Relaxed structures from a DFT study of gaseous SnF2I; name: difluoroiodotin

They can include metastable forms and fragments. An ion may have rearranged or come apart. Learned potentials proposed many of the starting structures.

The neutral form of SnF2I (2 F, 1 I and 1 Sn atoms, doublet), relaxed in ωB97X-D3(BJ):
4
pbc="F F F"
Sn 0.056 -0.59 0.214
F -1.354 -0.63 -1.085
F -0.769 0.393 1.638
I 2.067 0.827 -0.767

The cation of SnF2I (2 F, 1 I and 1 Sn atoms, charge +1, singlet), relaxed in ωB97X-D3(BJ):
4
pbc="F F F"
Sn -0.075 -0.005 0.023
F -1.547 -0.318 -1.06
F -0.691 0.096 1.769
I 2.313 0.228 -0.731

The anion of SnF2I (2 F, 1 I and 1 Sn atoms, charge -1, singlet), relaxed in ωB97X-D3(BJ):
4
pbc="F F F"
Sn -0.03 -0.857 0.279
F -1.414 -0.346 -1.057
F -0.607 0.499 1.617
I 2.051 0.703 -0.84
